Relaxed structures: P63/mmc Zr(0001) on Cmcm YSi(010)

7 cells of Zr(0001) on 4 of YSi(010), with [1-540] along [100]; the film is strained by +3.5% and −0.1% in the plane and −1.2% along its normal. The learned potential PET-MAD placed the film on the substrate, for up to three pairs of terminations. DFT then relaxed up to 6 Å on each side of the interface, with the rest of the substrate held and the rest of the film rigid, and the same atoms of each slab alone.

The interface (Si24Y24Zr35), relaxed in r2SCAN+rVV10:
83
Lattice="0 8.5524 0 -7.6737 -4.2762 0 0 0 40.32" pbc="T T F"
Y -4.804 0.006 7.136
Y -0.968 0.006 7.136
Y -4.804 4.282 7.136
Y -0.968 4.282 7.136
Si -6.722 -2.134 7.738
Si -6.722 2.142 7.738
Si -2.885 2.142 7.738
Si -2.885 6.419 7.738
Si -4.801 -2.136 9.315
Si -4.801 2.14 9.315
Si -0.965 2.14 9.315
Si -0.965 6.416 9.315
Y -6.717 0 10.023
Y -2.881 0 10.023
Y -6.717 4.276 10.023
Y -2.881 4.276 10.023
Y -4.796 -2.138 12.317
Y -4.796 2.138 12.317
Y -0.959 2.138 12.317
Y -0.959 6.414 12.317
Si -6.715 0 12.997
Si -2.878 0 12.997
Si -6.715 4.276 12.997
Si -2.878 4.276 12.997
Si -4.796 0 14.592
Si -0.959 0 14.592
Si -4.796 4.276 14.592
Si -0.959 4.276 14.592
Y -6.715 -2.138 15.272
Y -6.715 2.138 15.272
Y -2.878 2.138 15.272
Y -2.878 6.414 15.272
Y -4.77 -0.001 17.564
Y -0.943 0.001 17.591
Y -4.791 4.264 17.59
Y -0.951 4.266 17.564
Si -6.689 -2.151 18.274
Si -6.71 2.139 18.257
Si -2.864 2.137 18.299
Si -2.861 6.406 18.255
Si -4.762 -2.156 19.856
Si -4.821 2.126 19.892
Si -0.912 2.132 19.885
Si -0.953 6.404 19.866
Y -6.682 -0.017 20.398
Y -2.854 -0.018 20.477
Y -2.868 4.267 20.502
Y -6.7 4.264 20.581
Zr -4.591 -1.846 22.817
Zr -1.253 6.171 22.796
Zr -5.649 1.489 22.9
Zr -0.38 2.974 22.891
Zr -2.503 0.684 23.395
Zr -3.499 3.768 23.447
Zr -6.842 4.398 23.553
Zr -6.094 -0.576 25.453
Zr -2.839 -1.267 25.567
Zr -7.277 2.433 25.608
Zr -1.603 4.378 25.615
Zr -0.767 1.413 25.69
Zr -4.107 1.881 25.661
Zr -4.987 5.065 25.719
Zr -4.662 -1.668 28.165
Zr -2.469 0.775 28.165
Zr -5.758 1.386 28.165
Zr -0.277 3.219 28.165
Zr -3.566 3.83 28.165
Zr -6.854 4.441 28.165
Zr -1.373 6.273 28.165
Zr -2.878 -1.113 30.754
Zr -6.167 -0.502 30.754
Zr -0.686 1.331 30.754
Zr -3.975 1.942 30.754
Zr -7.263 2.553 30.754
Zr -1.782 4.385 30.754
Zr -5.071 4.996 30.754
Zr -4.686 -1.677 33.156
Zr -2.493 0.766 33.156
Zr -5.782 1.377 33.156
Zr -0.301 3.21 33.156
Zr -3.59 3.821 33.156
Zr -6.878 4.432 33.156
Zr -1.397 6.264 33.156

The strained slab of P63/mmc Zr(0001) alone (Zr35), relaxed in r2SCAN+rVV10:
35
Lattice="0 8.5524 0 -7.6737 -4.2762 0 0 0 23.04" pbc="T T F"
Zr -4.641 -1.776 6.548
Zr -2.45 0.668 6.547
Zr -5.736 1.28 6.548
Zr -0.256 3.113 6.548
Zr -3.545 3.722 6.547
Zr -6.834 4.334 6.547
Zr -1.353 6.166 6.547
Zr -2.854 -1.183 8.93
Zr -6.143 -0.572 8.929
Zr -0.662 1.261 8.929
Zr -3.95 1.871 8.93
Zr -7.24 2.481 8.928
Zr -1.758 4.315 8.93
Zr -5.047 4.925 8.929
Zr -4.633 -1.733 11.519
Zr -2.441 0.711 11.519
Zr -5.729 1.322 11.519
Zr -0.248 3.154 11.519
Zr -3.537 3.765 11.519
Zr -6.825 4.376 11.519
Zr -1.344 6.209 11.519
Zr -2.849 -1.177 14.108
Zr -6.138 -0.567 14.108
Zr -0.657 1.266 14.108
Zr -3.946 1.877 14.108
Zr -7.234 2.488 14.108
Zr -1.753 4.32 14.108
Zr -5.042 4.931 14.108
Zr -4.657 -1.742 16.51
Zr -2.465 0.702 16.51
Zr -5.753 1.313 16.51
Zr -0.272 3.145 16.51
Zr -3.561 3.756 16.51
Zr -6.85 4.367 16.51
Zr -1.368 6.2 16.51
